Relaxed point defects in Cu4TiSe4 (I-42m)

Each is one defect in a periodic cell, named by the atoms that it adds and removes. Nearby atoms may have rearranged, and its site needn't be the most stable one. Unless it was free, the lattice is the bulk crystal's, which may come from another functional.

Se in place of one Cu atom (Cu23Se25Ti6, charge +1), loosely relaxed in r2SCAN+rVV10:
54
Lattice="2.7966 -8.3897 -5.5808 2.7966 8.3897 -5.5808 8.3897 -2.7966 5.5808" pbc="T T T"
Ti 5.615 0.03 -10.946
Se 4.896 -0.698 -8.768
Se 4.243 -4.114 -6.995
Se 7.103 -1.313 -6.828
Se 4.278 1.506 -6.828
Cu 11.149 -2.744 -5.819
Cu 2.876 -5.557 -5.634
Cu 8.367 -5.598 -5.584
Ti 2.827 -2.761 -5.544
Ti 8.429 -2.818 -5.514
Cu 5.637 -2.743 -5.547
Cu 2.842 0.037 -5.544
Cu 8.53 0.023 -5.458
Ti 2.771 2.828 -5.513
Cu 5.629 2.919 -5.448
Se 12.122 -4.657 -4.804
Se 4.354 -6.846 -4.315
Se 6.997 -4.207 -4.144
Se 9.906 -1.457 -4.143
Se 4.224 -1.368 -4.138
Se 7.036 1.421 -4.145
Se 4.136 4.301 -4.148
Cu 8.318 -8.422 -2.796
Cu 2.816 -2.795 -2.793
Cu 8.403 -2.794 -2.794
Cu 5.666 0.001 -2.759
Cu 2.796 2.808 -2.787
Cu 8.435 2.832 -2.787
Cu 5.584 -5.628 -2.699
Cu 11.124 -5.609 -2.727
Cu 11.293 -0.038 -2.739
Cu 5.529 5.692 -2.745
Se 9.762 1.285 -1.49
Se 4.24 1.409 -1.451
Se 6.886 4.177 -1.501
Se 9.835 -9.722 -1.378
Se 4.217 -4.163 -1.362
Se 9.809 -4.15 -1.359
Se 1.421 -1.355 -1.398
Se 7.011 -1.417 -1.369
Se 7.047 -6.971 -1.342
Cu 11.241 2.749 -0.231
Cu 2.797 0.052 -0.082
Ti 5.628 -5.566 0.042
Cu 8.427 -5.561 0.049
Cu 5.612 -2.792 0.042
Ti 5.569 -0.018 -0.007
Cu 8.374 -0.014 0.037
Se 9.831 -7.005 1.404
Se 7.035 -4.151 1.444
Se 4.14 -1.396 1.375
Se 9.776 -1.398 1.442
Se 6.927 1.361 1.429
Cu 8.389 -2.767 2.914

Se in place of one Ti atom (Cu24Se25Ti5, charge -2), loosely relaxed in r2SCAN+rVV10:
54
Lattice="2.7966 -8.3897 -5.5808 2.7966 8.3897 -5.5808 8.3897 -2.7966 5.5808" pbc="T T T"
Cu 5.614 0.006 -8.5
Se 4.194 -4.241 -6.97
Se 4.238 1.399 -6.961
Se 6.992 -1.348 -6.947
Cu 2.833 -5.656 -5.57
Ti 2.805 -2.842 -5.584
Cu 5.605 -2.814 -5.622
Ti 8.382 -2.769 -5.553
Cu 2.836 -0.013 -5.598
Ti 2.829 2.806 -5.573
Cu 5.623 2.804 -5.565
Cu 11.193 -2.645 -5.48
Cu 8.408 0.03 -5.546
Cu 2.917 5.611 -5.479
Se 4.201 -7.014 -4.21
Se 6.978 -4.218 -4.192
Se 4.229 -1.418 -4.207
Se 9.761 -1.363 -4.106
Se 7.016 1.426 -4.143
Se 4.241 4.193 -4.138
Se 12.455 -4.276 -3.885
Cu 8.282 -8.351 -2.904
Cu 2.846 -2.882 -2.882
Cu 5.482 -5.723 -2.765
Cu 8.379 -2.851 -2.806
Cu 5.589 0.006 -2.79
Cu 2.79 2.809 -2.816
Cu 8.422 2.858 -2.806
Cu 11.064 -5.726 -2.716
Cu 11.237 0.003 -2.743
Cu 5.593 5.671 -2.737
Se 9.688 -9.498 -1.469
Se 1.656 -1.487 -1.481
Se 7 -6.967 -1.366
Se 4.226 -4.207 -1.39
Se 9.764 -4.21 -1.356
Se 6.984 -1.412 -1.426
Se 4.18 1.407 -1.44
Se 9.828 1.405 -1.386
Se 6.989 4.26 -1.387
Se 10.424 4.848 -0.669
Cu 5.576 2.819 -0.071
Ti 5.627 -5.56 0.018
Cu 5.607 -2.792 0.003
Cu 2.749 0.029 -0.029
Ti 5.543 -0.009 -0.048
Cu 8.384 -0.005 -0.049
Cu 8.395 -5.591 0.07
Se 4.146 -1.401 1.336
Se 6.945 1.395 1.325
Se 9.809 -7.047 1.379
Se 7.032 -4.132 1.418
Se 9.802 -1.397 1.362
Cu 8.555 -2.599 2.963

Se in place of one Ti atom (Cu24Se25Ti5, charge -4), loosely relaxed in r2SCAN+rVV10:
54
Lattice="2.7966 -8.3897 -5.5808 2.7966 8.3897 -5.5808 8.3897 -2.7966 5.5808" pbc="T T T"
Cu 5.56 -0.024 -8.498
Se 7.017 -1.38 -6.971
Se 4.208 1.421 -6.969
Se 4.159 -4.293 -6.94
Cu 5.612 -2.849 -5.672
Ti 2.814 2.825 -5.57
Cu 5.583 2.852 -5.563
Cu 11.207 -2.852 -5.479
Ti 8.414 -2.782 -5.543
Cu 8.405 0.012 -5.521
Cu 2.855 -5.591 -5.41
Se 4.286 -1.364 -4.299
Se 6.96 -4.24 -4.209
Se 6.966 1.417 -4.153
Se 4.195 -7.015 -4.128
Se 4.163 4.194 -4.114
Se 12.49 -4.257 -4.031
Se 9.711 -1.419 -4.04
Cu 2.72 -2.539 -2.966
Cu 8.487 -8.468 -2.944
Cu 8.294 -2.861 -2.782
Cu 5.567 0.008 -2.759
Cu 2.776 2.771 -2.8
Cu 8.407 2.823 -2.81
Cu 5.485 -5.691 -2.747
Cu 11.208 -5.644 -2.719
Cu 11.18 0.011 -2.749
Cu 5.596 5.58 -2.745
Se 6.972 -6.954 -1.371
Se 4.194 -4.197 -1.422
Se 9.751 -4.233 -1.4
Se 6.96 -1.408 -1.405
Se 4.148 1.383 -1.393
Se 9.798 1.437 -1.379
Se 7.012 4.205 -1.377
Se 1.743 -1.704 -1.106
Se 9.278 -9.22 -0.948
Cu 11.164 -2.804 -0.054
Cu 5.582 2.794 -0.056
Ti 5.575 -5.579 -0.003
Ti 11.177 -5.628 0.001
Cu 5.556 -2.805 -0.032
Ti 5.542 -0.012 0.002
Cu 8.382 0.001 -0.048
Cu 8.392 -5.589 0.061
Cu 2.787 0.052 0.096
Cu 11.096 2.899 0.073
Se 6.99 1.413 1.348
Se 6.97 -4.165 1.373
Se 4.21 -1.421 1.425
Se 9.774 -1.398 1.373
Se 9.807 -6.931 1.498
Cu 9.203 -3.482 2.43
Se 7.925 -2.76 4.274

Se in place of one Ti atom (Cu24Se25Ti5, charge -1, atomic moments summing to 0.8 μB), relaxed in r2SCAN+rVV10:
54
Lattice="2.7966 -8.3897 -5.5808 2.7966 8.3897 -5.5808 8.3897 -2.7966 5.5808" pbc="T T T"
Cu 5.577 0.013 -8.575
Se 4.206 -4.213 -6.974
Se 6.963 -1.316 -6.956
Se 4.24 1.363 -6.919
Cu 2.864 -5.708 -5.596
Ti 2.806 -2.84 -5.585
Cu 5.605 -2.794 -5.616
Ti 8.36 -2.752 -5.573
Cu 2.8 -0.039 -5.573
Cu 11.229 -2.733 -5.51
Cu 8.403 0.028 -5.526
Ti 2.801 2.746 -5.537
Cu 5.601 2.801 -5.509
Cu 2.819 5.634 -5.484
Se 4.217 -6.97 -4.168
Se 6.981 -4.199 -4.194
Se 4.222 -1.418 -4.197
Se 9.799 -1.388 -4.141
Se 7.073 1.477 -4.09
Se 4.162 4.19 -4.126
Se 12.477 -4.257 -4.002
Cu 8.324 -8.367 -2.923
Cu 2.84 -2.867 -2.878
Cu 5.543 -5.642 -2.781
Cu 8.399 -2.831 -2.821
Cu 5.602 0.034 -2.809
Cu 2.708 2.751 -2.801
Cu 8.58 2.984 -2.782
Cu 5.548 5.697 -2.768
Cu 11.119 -5.681 -2.738
Cu 11.266 -0.03 -2.728
Se 9.646 -9.502 -1.388
Se 6.986 -7.005 -1.399
Se 4.179 -4.225 -1.388
Se 9.777 -4.222 -1.389
Se 1.661 -1.544 -1.373
Se 6.97 -1.408 -1.448
Se 9.794 1.3 -1.378
Se 4.18 1.416 -1.445
Se 6.914 4.252 -1.422
Se 10.191 4.596 -1.15
Ti 5.544 -0.007 -0.063
Cu 5.567 2.814 -0.052
Cu 8.412 -5.652 -0.007
Ti 5.625 -5.569 -0.012
Cu 5.572 -2.79 -0.05
Cu 8.366 -0.067 -0.001
Cu 2.683 0.079 -0.031
Se 7.082 -4.118 1.246
Se 4.143 -1.391 1.322
Se 6.961 1.4 1.323
Se 9.817 -7.059 1.373
Se 9.739 -1.479 1.402
Cu 9.001 -2.174 3.717

Se in place of one Ti atom (Cu24Se25Ti5, charge -3, atomic moments summing to 0.8 μB), loosely relaxed in r2SCAN+rVV10:
54
Lattice="2.7966 -8.3897 -5.5808 2.7966 8.3897 -5.5808 8.3897 -2.7966 5.5808" pbc="T T T"
Cu 5.551 -0.019 -8.519
Se 7.007 -1.382 -6.98
Se 4.196 1.409 -6.973
Se 4.163 -4.278 -6.934
Cu 5.606 -2.832 -5.651
Ti 2.79 -2.824 -5.569
Ti 8.399 -2.788 -5.558
Cu 8.413 0.004 -5.551
Ti 2.799 2.807 -5.568
Cu 5.578 2.84 -5.575
Cu 11.24 -2.831 -5.465
Cu 2.86 -5.567 -5.387
Se 4.271 -1.356 -4.282
Se 6.969 -4.23 -4.21
Se 6.979 1.409 -4.171
Se 4.195 -7.002 -4.125
Se 9.735 -1.422 -4.077
Se 4.157 4.199 -4.141
Se 12.487 -4.288 -4.029
Cu 8.46 -8.456 -2.949
Cu 2.754 -2.565 -2.923
Cu 5.492 -5.662 -2.762
Cu 8.337 -2.866 -2.794
Cu 5.587 0.002 -2.767
Cu 11.179 0.009 -2.752
Cu 2.777 2.782 -2.802
Cu 8.398 2.811 -2.814
Cu 5.59 5.588 -2.758
Cu 11.173 -5.668 -2.723
Se 6.976 -6.958 -1.395
Se 4.198 -4.194 -1.413
Se 9.751 -4.243 -1.39
Se 6.979 -1.418 -1.415
Se 4.164 1.385 -1.409
Se 9.799 1.428 -1.38
Se 7.006 4.214 -1.385
Se 1.738 -1.64 -1.12
Se 9.326 -9.209 -0.98
Cu 5.578 2.795 -0.06
Ti 5.584 -5.584 -0.01
Cu 5.578 -2.808 -0.028
Cu 11.155 -2.807 -0.043
Ti 5.554 -0.018 -0.019
Cu 8.384 -0.009 -0.046
Cu 8.39 -5.611 0.058
Cu 2.807 0.089 0.11
Cu 11.121 2.909 0.055
Se 6.984 1.406 1.335
Se 6.979 -4.177 1.38
Se 4.209 -1.423 1.406
Se 9.76 -1.406 1.397
Se 9.811 -6.92 1.517
Cu 9.125 -3.466 2.491
Se 7.824 -2.823 4.4

Cu in place of one Se atom (Cu25Se23Ti6, charge -1), loosely relaxed in r2SCAN+rVV10:
54
Lattice="2.7966 -8.3897 -5.5808 2.7966 8.3897 -5.5808 8.3897 -2.7966 5.5808" pbc="T T T"
Ti 5.589 0.038 -10.946
Cu 5.307 -0.236 -8.368
Se 4.26 -4.134 -6.973
Se 6.957 -1.366 -6.985
Se 4.138 1.345 -6.955
Cu 11.194 -2.751 -5.659
Ti 8.391 -2.768 -5.606
Cu 8.368 0.015 -5.604
Cu 5.559 2.776 -5.624
Cu 3.406 -5.812 -5.513
Ti 2.803 -2.833 -5.547
Cu 5.597 -2.738 -5.539
Se 12.384 -4.349 -4.304
Se 7.032 -4.177 -4.208
Se 9.782 -1.369 -4.194
Se 6.97 1.405 -4.2
Se 4.187 4.219 -4.235
Se 4.157 -1.388 -4.136
Cu 4.098 -7.129 -3.608
Cu 2.775 2.843 -2.852
Cu 8.42 -8.478 -2.831
Cu 5.686 -5.489 -2.777
Cu 8.405 -2.777 -2.805
Cu 2.679 -2.737 -2.77
Cu 5.592 0.001 -2.769
Cu 11.195 -0.005 -2.769
Cu 8.371 2.811 -2.83
Cu 5.546 5.635 -2.81
Cu 11.148 -5.576 -2.688
Se 9.772 1.393 -1.45
Se 4.243 1.502 -1.457
Se 6.987 4.261 -1.472
Se 6.977 -6.991 -1.423
Se 4.175 -4.199 -1.431
Se 6.936 -1.415 -1.379
Se 9.863 -9.686 -1.304
Se 9.725 -4.224 -1.33
Se 1.449 -1.301 -1.288
Cu 11.168 2.82 -0.075
Ti 5.577 -5.58 -0.006
Ti 5.529 0.043 -0.017
Cu 8.351 0.008 -0.033
Ti 11.14 -0.004 -0.005
Cu 2.544 0.633 -0.013
Cu 5.663 2.826 -0.041
Cu 8.395 -5.675 0.088
Cu 5.51 -2.764 0.058
Cu 11.117 -2.816 0.056
Se 4.05 -1.259 1.346
Se 9.905 -7.117 1.406
Se 6.983 -4.175 1.41
Se 9.73 -1.373 1.417
Se 6.974 1.393 1.397
Cu 8.406 -2.757 2.931

Cu in place of one Se atom (Cu25Se23Ti6, charge -3), relaxed in r2SCAN+rVV10:
54
Lattice="2.7966 -8.3897 -5.5808 2.7966 8.3897 -5.5808 8.3897 -2.7966 5.5808" pbc="T T T"
Cu 5.403 -0.187 -8.399
Se 6.949 -1.416 -6.992
Se 4.172 1.368 -6.972
Se 4.166 -4.252 -6.897
Cu 5.592 2.84 -5.664
Cu 8.41 -5.575 -5.577
Cu 5.577 -2.809 -5.558
Ti 8.383 -2.807 -5.576
Cu 11.182 -2.821 -5.643
Cu 8.366 -0.037 -5.6
Ti 2.783 -2.766 -5.542
Ti 2.819 -8.226 -5.417
Se 12.465 -4.323 -4.284
Se 9.81 -1.391 -4.197
Se 4.21 -1.341 -4.166
Se 6.962 1.402 -4.245
Se 4.203 4.239 -4.223
Se 7.001 -4.183 -4.149
Cu 3.78 -6.785 -3.755
Cu 5.827 -5.996 -3.037
Cu 8.351 2.808 -2.88
Cu 8.417 -8.451 -2.843
Cu 8.398 -2.766 -2.805
Cu 11.183 -0.014 -2.76
Cu 2.798 2.854 -2.83
Cu 5.592 5.6 -2.765
Cu 11.237 -5.562 -2.676
Cu 2.78 -2.672 -2.744
Cu 5.571 0.085 -2.73
Se 4.263 -4.337 -1.601
Se 9.751 -9.844 -1.459
Se 9.756 -4.172 -1.373
Se 6.966 -1.369 -1.41
Se 9.773 1.421 -1.448
Se 6.979 4.178 -1.437
Se 7.088 -7.068 -1.324
Se 1.532 -1.262 -1.254
Se 4.149 1.462 -1.346
Ti 5.63 -5.619 -0.068
Cu 5.509 -2.804 -0.093
Cu 11.216 2.855 -0.1
Cu 11.144 -2.763 0.037
Ti 5.535 0.024 0.006
Cu 8.359 0.05 -0.013
Ti 11.158 0.017 -0.007
Cu 11.128 -8.409 0.063
Cu 8.394 -5.572 0.082
Cu 2.786 0.61 0.593
Se 6.945 -4.131 1.38
Se 4.137 -1.377 1.363
Se 9.744 -1.354 1.419
Se 6.975 1.416 1.416
Se 9.817 -6.956 1.469
Cu 8.438 -2.869 2.889

Cu in place of one Se atom (Cu25Se23Ti6, charge -2, atomic moments summing to 0.8 μB), relaxed in r2SCAN+rVV10:
54
Lattice="2.7966 -8.3897 -5.5808 2.7966 8.3897 -5.5808 8.3897 -2.7966 5.5808" pbc="T T T"
Ti 5.579 0.02 -11.008
Cu 5.377 -0.175 -8.41
Se 4.274 -4.088 -7.002
Se 6.95 -1.324 -6.949
Se 4.165 1.34 -6.933
Cu 3.427 -5.852 -5.672
Cu 11.179 -2.754 -5.654
Ti 8.39 -2.755 -5.587
Cu 8.384 0.033 -5.567
Cu 5.567 2.784 -5.592
Ti 2.797 -2.85 -5.545
Cu 5.609 -2.735 -5.522
Ti 8.383 2.813 -5.54
Se 12.395 -4.333 -4.293
Se 7.028 -4.183 -4.19
Se 9.795 -1.364 -4.176
Se 6.968 1.403 -4.155
Se 4.189 4.218 -4.206
Se 4.152 -1.408 -4.123
Cu 4.131 -7.085 -3.751
Cu 8.384 -8.462 -2.815
Cu 5.665 -5.529 -2.775
Cu 2.687 -2.805 -2.78
Cu 8.403 -2.779 -2.797
Cu 5.6 -0.012 -2.766
Cu 2.747 2.823 -2.835
Cu 8.379 2.803 -2.79
Cu 5.522 5.685 -2.781
Cu 11.144 -5.547 -2.696
Cu 11.222 -0.016 -2.748
Se 4.272 1.516 -1.481
Se 6.976 4.272 -1.48
Se 6.974 -6.986 -1.413
Se 4.185 -4.218 -1.427
Se 6.942 -1.415 -1.356
Se 9.78 1.377 -1.433
Se 9.83 -9.695 -1.325
Se 9.725 -4.216 -1.317
Se 1.438 -1.346 -1.324
Cu 2.509 0.651 -0.154
Cu 11.169 2.801 -0.053
Ti 5.517 0.046 -0.008
Cu 8.342 0.027 -0.006
Ti 11.148 -0.013 0.014
Cu 5.663 2.843 -0.037
Cu 8.389 -5.674 0.097
Cu 5.506 -2.775 0.067
Cu 11.131 -2.821 0.067
Se 4.043 -1.265 1.345
Se 9.891 -7.146 1.38
Se 6.992 -4.167 1.44
Se 9.72 -1.383 1.423
Se 6.955 1.406 1.413
Cu 8.375 -2.776 2.922

Cu in place of one Ti atom (Cu25Se24Ti5, charge -3), relaxed in r2SCAN+rVV10:
54
Lattice="2.7966 -8.3897 -5.5808 2.7966 8.3897 -5.5808 8.3897 -2.7966 5.5808" pbc="T T T"
Cu 5.59 -0.001 -8.553
Se 4.182 -4.247 -6.96
Se 6.999 -1.375 -6.986
Se 4.205 1.396 -6.984
Cu 2.81 -5.704 -5.561
Ti 2.8 -2.845 -5.576
Cu 5.602 -2.804 -5.63
Ti 8.416 -2.778 -5.582
Cu 11.288 -2.805 -5.582
Cu 13.965 -2.802 -5.567
Cu 8.418 0.002 -5.571
Cu 5.594 2.808 -5.582
Se 7.001 -4.192 -4.197
Se 4.216 -1.407 -4.21
Se 9.822 -1.409 -4.181
Se 6.997 1.396 -4.178
Se 4.186 4.227 -4.195
Se 4.271 -6.957 -4.133
Se 12.512 -4.26 -4.121
Cu 8.392 -8.397 -2.849
Cu 2.807 -2.8 -2.825
Cu 8.407 -2.802 -2.818
Cu 5.585 -0.004 -2.769
Cu 11.184 0.001 -2.763
Cu 2.793 2.817 -2.835
Cu 8.397 2.812 -2.811
Cu 5.591 5.594 -2.763
Cu 5.594 -5.605 -2.745
Cu 11.175 -5.636 -2.746
Se 9.728 -9.721 -1.437
Se 7.027 -6.975 -1.363
Se 4.22 -4.178 -1.372
Se 9.771 -4.22 -1.374
Se 1.444 -1.468 -1.448
Se 6.973 -1.42 -1.401
Se 4.161 1.392 -1.425
Se 9.792 1.414 -1.403
Se 7.01 4.212 -1.401
Cu 5.578 2.803 -0.061
Ti 5.617 -5.573 0.012
Cu 11.189 -2.801 -0.015
Cu 2.701 -0.006 -0.033
Ti 5.543 -0.001 -0.011
Cu 8.378 -0.005 -0.036
Ti 11.185 0.013 -0.003
Cu 11.164 2.89 -0.006
Cu 8.4 -5.594 0.077
Cu 5.591 -2.783 0.054
Se 9.816 -7.034 1.404
Se 7.011 -4.161 1.435
Se 4.152 -1.379 1.38
Se 9.778 -1.401 1.388
Se 6.968 1.409 1.35
Cu 8.413 -2.767 2.983

Ti in place of one Se atom (Cu24Se23Ti7, charge +2, atomic moments summing to 1.6 μB), loosely relaxed in r2SCAN+rVV10:
54
Lattice="2.7966 -8.3897 -5.5808 2.7966 8.3897 -5.5808 8.3897 -2.7966 5.5808" pbc="T T T"
Se 4.112 -4.269 -7.003
Se 6.958 -1.425 -6.974
Se 4.174 1.34 -7.005
Cu 8.337 -5.641 -5.553
Cu 5.547 -2.83 -5.615
Ti 8.379 -2.802 -5.585
Cu 5.536 2.7 -5.575
Cu 11.177 -2.898 -5.47
Cu 8.295 -0.048 -5.508
Ti 8.32 2.736 -5.516
Ti 5.337 -5.813 -5.361
Se 4.143 -1.444 -4.178
Se 4.168 4.149 -4.176
Se 6.942 -4.214 -4.115
Se 9.746 -1.439 -4.141
Se 6.919 1.356 -4.113
Se 12.69 -4.131 -4.048
Cu 3.976 -7.15 -3.727
Cu 11.128 -5.499 -2.865
Cu 2.758 2.738 -2.851
Cu 2.735 -2.828 -2.776
Cu 5.595 -0.143 -2.773
Cu 8.357 2.757 -2.777
Cu 8.356 -8.464 -2.748
Cu 5.564 -5.633 -2.669
Cu 8.4 -2.77 -2.707
Cu 11.136 -0.055 -2.738
Cu 5.528 5.498 -2.722
Se 9.723 -9.866 -1.355
Se 6.915 -7.081 -1.352
Se 4.12 -4.262 -1.377
Se 9.739 -4.261 -1.374
Se 4.131 1.329 -1.391
Se 9.744 1.372 -1.373
Se 1.367 -1.45 -1.348
Se 6.941 -1.448 -1.322
Se 6.973 4.136 -1.338
Cu 8.324 -5.659 0.01
Ti 11.114 -5.638 0.047
Cu 5.53 -2.869 0.02
Cu 11.174 -2.835 -0.042
Cu 8.347 -0.013 0.037
Ti 11.157 -0.048 -0.016
Ti 11.15 5.548 0.012
Cu 11.106 -8.518 0.147
Ti 5.55 -0.065 0.084
Cu 11.111 2.769 0.065
Cu 2.662 -0.041 0.189
Se 9.729 -7.04 1.434
Se 6.953 -4.239 1.426
Se 4.14 -1.463 1.447
Se 9.75 -1.47 1.382
Se 6.939 1.355 1.457
Cu 8.376 -2.833 2.837

Ti in place of one Se atom (Cu24Se23Ti7, charge +4), loosely relaxed in r2SCAN+rVV10:
54
Lattice="2.7966 -8.3897 -5.5808 2.7966 8.3897 -5.5808 8.3897 -2.7966 5.5808" pbc="T T T"
Se 4.154 -4.297 -6.988
Se 6.938 -1.417 -6.994
Se 4.167 1.345 -7.031
Cu 8.346 -5.64 -5.554
Cu 5.548 -2.817 -5.613
Ti 8.385 -2.788 -5.619
Cu 5.534 2.688 -5.581
Cu 11.172 -2.92 -5.466
Ti 13.931 -2.856 -5.529
Cu 8.26 -0.057 -5.512
Ti 8.303 2.71 -5.485
Ti 5.425 -5.729 -5.407
Se 4.132 -1.435 -4.17
Se 9.737 -1.44 -4.165
Se 4.157 4.132 -4.185
Se 6.943 -4.21 -4.138
Se 6.896 1.344 -4.101
Se 12.675 -4.155 -4.034
Cu 4.071 -7.045 -3.709
Cu 11.134 -5.533 -2.853
Cu 2.738 2.716 -2.869
Cu 2.709 -2.8 -2.754
Cu 5.572 -0.13 -2.76
Cu 11.111 -0.06 -2.763
Cu 8.341 2.743 -2.764
Cu 8.364 -8.475 -2.737
Cu 8.43 -2.76 -2.694
Cu 5.483 5.487 -2.735
Cu 5.697 -5.547 -2.614
Se 4.114 -4.293 -1.406
Se 9.754 -4.273 -1.372
Se 4.099 1.367 -1.379
Se 9.742 1.372 -1.382
Se 6.964 4.141 -1.355
Se 9.727 -9.867 -1.33
Se 6.909 -7.105 -1.344
Se 6.923 -1.455 -1.331
Se 1.362 -1.434 -1.316
Cu 11.177 -2.832 -0.051
Cu 8.313 -5.656 0.002
Cu 5.525 -2.895 0.01
Ti 11.153 -0.055 -0.031
Cu 8.346 -0.033 0.007
Cu 11.107 -8.505 0.136
Ti 11.124 -5.636 0.059
Ti 5.557 -0.07 0.088
Cu 11.094 2.762 0.067
Cu 2.678 -0.037 0.202
Se 9.729 -7.042 1.437
Se 6.941 -4.254 1.434
Se 4.14 -1.471 1.445
Se 9.731 -1.49 1.364
Se 6.949 1.338 1.451
Cu 8.368 -2.83 2.854

Ti in place of one Se atom (Cu24Se23Ti7, charge -2, atomic moments summing to 1.7 μB), loosely relaxed in r2SCAN+rVV10:
54
Lattice="2.7966 -8.3897 -5.5808 2.7966 8.3897 -5.5808 8.3897 -2.7966 5.5808" pbc="T T T"
Se 4.078 -4.262 -6.984
Se 6.952 -1.412 -6.974
Se 4.212 1.372 -6.958
Cu 11.2 -2.88 -5.554
Cu 5.56 -2.846 -5.626
Ti 8.386 -2.805 -5.592
Cu 8.32 -0.028 -5.535
Cu 5.555 2.771 -5.522
Ti 8.358 2.772 -5.516
Ti 5.408 -5.782 -5.373
Se 4.175 -1.448 -4.174
Se 9.798 -1.414 -4.187
Se 6.992 -4.211 -4.115
Se 12.693 -4.101 -4.093
Se 6.945 1.362 -4.116
Se 4.142 4.178 -4.139
Cu 4.047 -7.108 -3.944
Cu 8.364 -8.387 -2.782
Cu 11.203 -5.477 -2.833
Cu 2.774 -2.861 -2.786
Cu 5.599 -0.139 -2.768
Cu 2.719 2.756 -2.8
Cu 8.379 2.754 -2.773
Cu 5.477 -5.709 -2.73
Cu 8.421 -2.733 -2.744
Cu 11.169 -0.058 -2.724
Cu 5.56 5.551 -2.731
Se 9.709 -9.834 -1.432
Se 6.93 -7.03 -1.351
Se 9.751 -4.229 -1.391
Se 1.392 -1.479 -1.402
Se 4.14 1.333 -1.448
Se 9.757 1.363 -1.367
Se 6.989 4.14 -1.39
Se 4.168 -4.238 -1.346
Se 6.972 -1.457 -1.327
Cu 8.336 -5.622 0.026
Ti 11.117 -5.636 0.046
Cu 11.198 -2.832 -0.029
Ti 11.165 -0.035 0.013
Cu 5.554 2.768 -0.025
Cu 11.128 2.795 0.044
Cu 11.101 -8.506 0.139
Cu 5.536 -2.827 0.069
Ti 5.539 -0.017 0.068
Cu 8.344 -0.007 0.051
Cu 2.683 -0.032 0.162
Se 9.709 -7.026 1.432
Se 6.973 -4.21 1.447
Se 9.761 -1.459 1.388
Se 6.981 1.422 1.448
Se 4.144 -1.442 1.455
Cu 8.377 -2.843 2.836
Ti 8.405 -2.782 5.542

Ti in place of one Se atom (Cu24Se23Ti7, charge +3, atomic moments summing to 0.8 μB), loosely relaxed in r2SCAN+rVV10:
54
Lattice="2.7966 -8.3897 -5.5808 2.7966 8.3897 -5.5808 8.3897 -2.7966 5.5808" pbc="T T T"
Se 4.138 -4.286 -6.985
Se 6.943 -1.416 -6.978
Se 4.177 1.345 -7.024
Cu 5.549 -2.829 -5.605
Ti 8.384 -2.784 -5.598
Cu 5.536 2.697 -5.574
Cu 8.333 -5.627 -5.522
Cu 11.168 -2.905 -5.457
Cu 8.28 -0.042 -5.516
Ti 8.319 2.731 -5.505
Ti 5.421 -5.736 -5.371
Se 4.146 -1.436 -4.172
Se 9.745 -1.426 -4.157
Se 4.159 4.137 -4.178
Se 6.957 -4.182 -4.095
Se 6.913 1.359 -4.108
Se 12.673 -4.152 -4.039
Cu 4.021 -7.117 -3.777
Cu 11.129 -5.528 -2.852
Cu 2.739 2.718 -2.871
Cu 2.739 -2.816 -2.762
Cu 5.589 -0.119 -2.766
Cu 8.35 2.758 -2.768
Cu 8.358 -8.479 -2.735
Cu 5.577 -5.623 -2.683
Cu 8.436 -2.746 -2.689
Cu 11.12 -0.056 -2.749
Cu 5.495 5.487 -2.721
Se 6.91 -7.078 -1.362
Se 4.125 -4.271 -1.384
Se 9.749 -4.272 -1.366
Se 4.116 1.36 -1.372
Se 9.738 1.367 -1.378
Se 9.725 -9.874 -1.348
Se 1.354 -1.464 -1.344
Se 6.926 -1.445 -1.324
Se 6.961 4.137 -1.336
Cu 11.186 -2.833 -0.051
Cu 8.322 -5.666 0.011
Cu 5.528 -2.879 0.019
Ti 11.155 -0.057 -0.028
Cu 8.345 -0.022 0.023
Ti 11.122 5.51 0.011
Cu 11.103 -8.509 0.128
Ti 11.119 -5.636 0.06
Ti 5.551 -0.067 0.093
Cu 11.094 2.75 0.074
Cu 2.673 -0.061 0.155
Se 9.741 -7.047 1.445
Se 6.951 -4.246 1.432
Se 9.739 -1.485 1.366
Se 4.13 -1.464 1.451
Se 6.943 1.343 1.461
Cu 8.377 -2.832 2.838

Ti in place of one Se atom (Cu24Se23Ti7, charge +1, atomic moments summing to 0.8 μB), loosely relaxed in r2SCAN+rVV10:
54
Lattice="2.7966 -8.3897 -5.5808 2.7966 8.3897 -5.5808 8.3897 -2.7966 5.5808" pbc="T T T"
Se 4.112 -4.256 -7.001
Se 6.951 -1.418 -6.964
Se 4.186 1.335 -6.982
Cu 5.552 -2.833 -5.604
Ti 8.379 -2.789 -5.574
Cu 5.544 2.715 -5.566
Cu 8.328 -5.621 -5.531
Cu 11.16 -2.888 -5.463
Cu 8.295 -0.038 -5.508
Ti 8.341 2.752 -5.508
Ti 5.361 -5.793 -5.329
Se 4.148 -1.449 -4.165
Se 4.173 4.16 -4.168
Se 6.958 -4.187 -4.087
Se 12.67 -4.143 -4.053
Se 9.753 -1.419 -4.131
Se 6.926 1.366 -4.103
Cu 3.97 -7.161 -3.891
Cu 11.125 -5.507 -2.853
Cu 8.312 -8.44 -2.76
Cu 2.764 -2.863 -2.762
Cu 5.598 -0.134 -2.77
Cu 2.775 2.753 -2.828
Cu 8.367 2.764 -2.765
Cu 5.465 -5.745 -2.734
Cu 8.417 -2.758 -2.694
Cu 11.162 -0.056 -2.72
Cu 5.528 5.511 -2.711
Se 9.681 -9.872 -1.395
Se 4.154 -4.268 -1.362
Se 9.739 -4.263 -1.358
Se 1.367 -1.474 -1.374
Se 4.145 1.335 -1.383
Se 9.748 1.36 -1.368
Se 6.91 -7.061 -1.339
Se 6.938 -1.447 -1.31
Se 6.965 4.137 -1.334
Cu 8.331 -5.674 0.031
Cu 5.519 -2.856 0.049
Cu 11.178 -2.839 -0.025
Cu 8.347 -0.011 0.05
Ti 11.164 -0.048 0
Ti 11.106 5.517 -0.041
Cu 11.114 -8.537 0.068
Ti 11.117 -5.643 0.055
Cu 2.665 -0.05 0.128
Ti 5.544 -0.062 0.087
Cu 11.113 2.762 0.066
Se 9.759 -7.072 1.427
Se 6.966 -4.229 1.44
Se 4.114 -1.451 1.44
Se 9.762 -1.456 1.402
Se 6.933 1.362 1.46
Cu 8.377 -2.828 2.828
